Relaxed crystal structures

Tl4VCl6 (Im-3m), relaxed in r2SCAN+U+rVV10:
{"group": "Im-3m", "cell": {"a": 8.92}, "sites": [["Tl", "8c", 0.25, 0.25, 0.25], ["V", "2a", 0, 0, 0], ["Cl", "12e", 0.2835, 0, 0]]}

NbVCl6 (R3), relaxed in r2SCAN+U+rVV10:
{"group": "R3", "cell": {"a": 6.078, "c": 17.552}, "sites": [["Nb", "3a", 0, 0, 0.3333], ["V", "3a", 0, 0, 0.6665], ["Cl", "9b", 0.3401, 0.9957, 0.0805], ["Cl", "9b", 0.6561, 0.995, 0.9195]]}

Cs2VCl6 (I4/mmm), relaxed in r2SCAN+U+rVV10:
{"group": "I4/mmm", "cell": {"a": 7.104, "c": 10.243}, "sites": [["Cs", "4d", 0, 0.5, 0.25], ["V", "2a", 0, 0, 0], ["Cl", "4e", 0, 0, 0.2286], ["Cl", "8h", 0.2304, 0.2304, 0]]}

Cs2NaVCl6 (Fm-3m), relaxed in r2SCAN+U+rVV10:
{"group": "Fm-3m", "cell": {"a": 10.259}, "sites": [["Cs", "8c", 0.25, 0.25, 0.25], ["Na", "4b", 0.5, 0.5, 0.5], ["V", "4a", 0, 0, 0], ["Cl", "24e", 0.2336, 0, 0]]}

Cs2VCl5 (P4/mmm), relaxed in r2SCAN+U+rVV10:
{"group": "P4/mmm", "cell": {"a": 7.223, "c": 4.949}, "sites": [["Cs", "2e", 0, 0.5, 0.5], ["V", "1a", 0, 0, 0], ["Cl", "1b", 0, 0, 0.5], ["Cl", "4j", 0.2317, 0.2317, 0]]}

Cs2VI2Cl3 (Cmmm), relaxed in r2SCAN+U+rVV10:
{"group": "Cmmm", "cell": {"a": 9.678, "b": 11.732, "c": 4.987}, "sites": [["Cs", "4f", 0.25, 0.25, 0.5], ["V", "2a", 0, 0, 0], ["Cl", "2d", 0, 0, 0.5], ["I", "4g", 0.2886, 0, 0], ["Cl", "4i", 0, 0.2007, 0]]}

VCl4 (P2/m), relaxed in r2SCAN+U+rVV10:
{"group": "P2/m", "cell": {"a": 5.879, "b": 3.495, "c": 5.66, "beta": 93.48}, "sites": [["V", "1a", 0, 0, 0], ["Cl", "2m", 0.2979, 0, 0.2532], ["Cl", "2n", 0.8317, 0.5, 0.2187]]}
